Relaxed structures from a DFT study of the Al-terminated θ-CuAl2(110) / 11.5 N atoms per nm² / Al2-terminated θ-CuAl2(110) junction

They can include metastable forms and reference structures, such as a clean host or a free molecule. Learned potentials proposed many of the starting structures, and made any amorphous part.

One of the parted halves (Al38Cu19N7), relaxed in r2SCAN with the first 21 atoms held:
64
Lattice="8.3567 0 0 -4.0468 7.3115 0 0 0 40" pbc="T T F"
Al 3.536 1.273 6.5
Al -0.599 3.71 6.5
Al 3.624 6.147 6.5
Cu 1.425 0.054 7.27
Cu -0.642 1.273 7.27
Cu 5.647 2.492 7.27
Cu 3.58 3.71 7.27
Cu 1.513 4.929 7.27
Cu -0.555 6.147 7.27
Al 5.603 0.054 8.041
Al 1.469 2.492 8.041
Al -2.666 4.929 8.041
Al 0 0 9.392
Al 2.85 0.109 9.392
Al 4.222 2.437 9.392
Al -1.285 2.546 9.392
Al 0.088 4.874 9.392
Al 2.937 4.983 9.392
Al 5.603 0.054 10.744
Al 1.469 2.492 10.744
Al -2.666 4.929 10.744
Cu 1.401 0.023 11.496
Cu -0.645 1.282 11.49
Cu 5.671 2.503 11.497
Cu 3.595 3.746 11.497
Cu 1.522 4.948 11.475
Cu -0.563 6.104 11.514
Al 3.526 1.263 12.018
Al -0.563 3.694 12.34
Al 3.608 6.177 12.305
Al 2.029 3.616 13.512
Al 5.039 3.743 13.543
Al 6.37 1.147 13.607
Al 0.747 1.258 13.629
Al 0.86 6.163 13.636
Al -1.913 6.203 13.654
Al 3.551 1.243 14.592
Al 3.669 6.176 15.069
Al -0.541 3.734 15.212
Cu 3.452 3.624 15.429
Cu 5.707 2.404 15.603
Cu -2.671 4.941 15.688
Cu 1.505 4.953 15.756
Cu -0.442 1.293 15.91
Cu -0.595 6.299 15.87
Al 5.665 0.047 16.231
Al 1.561 2.726 16.847
Al -2.718 7.204 16.821
Cu 3.641 1.27 16.989
Al 4.683 3.56 17.358
Al 0.106 1.533 18.849
N 1.391 2.947 18.909
N -3.199 7.087 18.89
Al 0.882 4.75 19.04
Al 3.883 5.756 19.119
Al 3.189 2.468 19.199
N 4.488 3.964 19.217
N 2.12 6.093 19.317
Al -1.374 6.766 19.255
Al 5.561 0.525 19.448
N 6.806 1.875 19.54
Al -2 3.627 19.532
N -0.87 5.029 19.473
N 3.77 0.833 19.764

One of the parted halves (Al30Cu18), relaxed in r2SCAN with the first 27 atoms held:
48
Lattice="8.3567 0 0 -4.0468 7.3115 0 0 0 40" pbc="T T F"
Cu 4.133 1.131 26.176
Cu 2.066 2.35 26.176
Cu -0.001 3.569 26.176
Cu -2.068 4.787 26.176
Cu 4.221 6.006 26.176
Cu 2.154 7.224 26.176
Al -0.045 1.131 26.946
Al 4.177 3.569 26.946
Al 0.043 6.006 26.946
Al 2.708 1.077 28.298
Al 5.558 1.186 28.298
Al -1.426 3.514 28.298
Al 1.424 3.623 28.298
Al 2.796 5.951 28.298
Al -2.711 6.06 28.298
Al -0.045 1.131 29.649
Al 4.177 3.569 29.649
Al 0.043 6.006 29.649
Cu 4.133 1.131 30.419
Cu 2.066 2.35 30.419
Cu -0.001 3.569 30.419
Cu -2.068 4.787 30.419
Cu 4.221 6.006 30.419
Cu 2.154 7.224 30.419
Al 6.244 2.35 31.19
Al 2.11 4.787 31.19
Al -2.025 7.224 31.19
Al -0.044 1.134 21.493
Al 4.179 3.571 21.493
Al 0.044 6.008 21.494
Cu 4.135 1.133 21.978
Cu 2.066 2.353 21.976
Cu 0.001 3.571 21.981
Cu -2.068 4.789 21.981
Cu 4.221 6.008 21.98
Cu 2.154 7.225 21.979
Al 6.245 2.352 22.674
Al 2.11 4.789 22.674
Al -2.024 7.227 22.673
Al 0.653 2.316 24.088
Al 3.479 2.387 24.088
Al -0.655 4.825 24.09
Al 4.873 4.751 24.09
Al 0.739 7.19 24.089
Al 3.568 7.261 24.089
Al 6.245 2.35 25.417
Al 2.11 4.787 25.415
Al -2.024 7.224 25.417
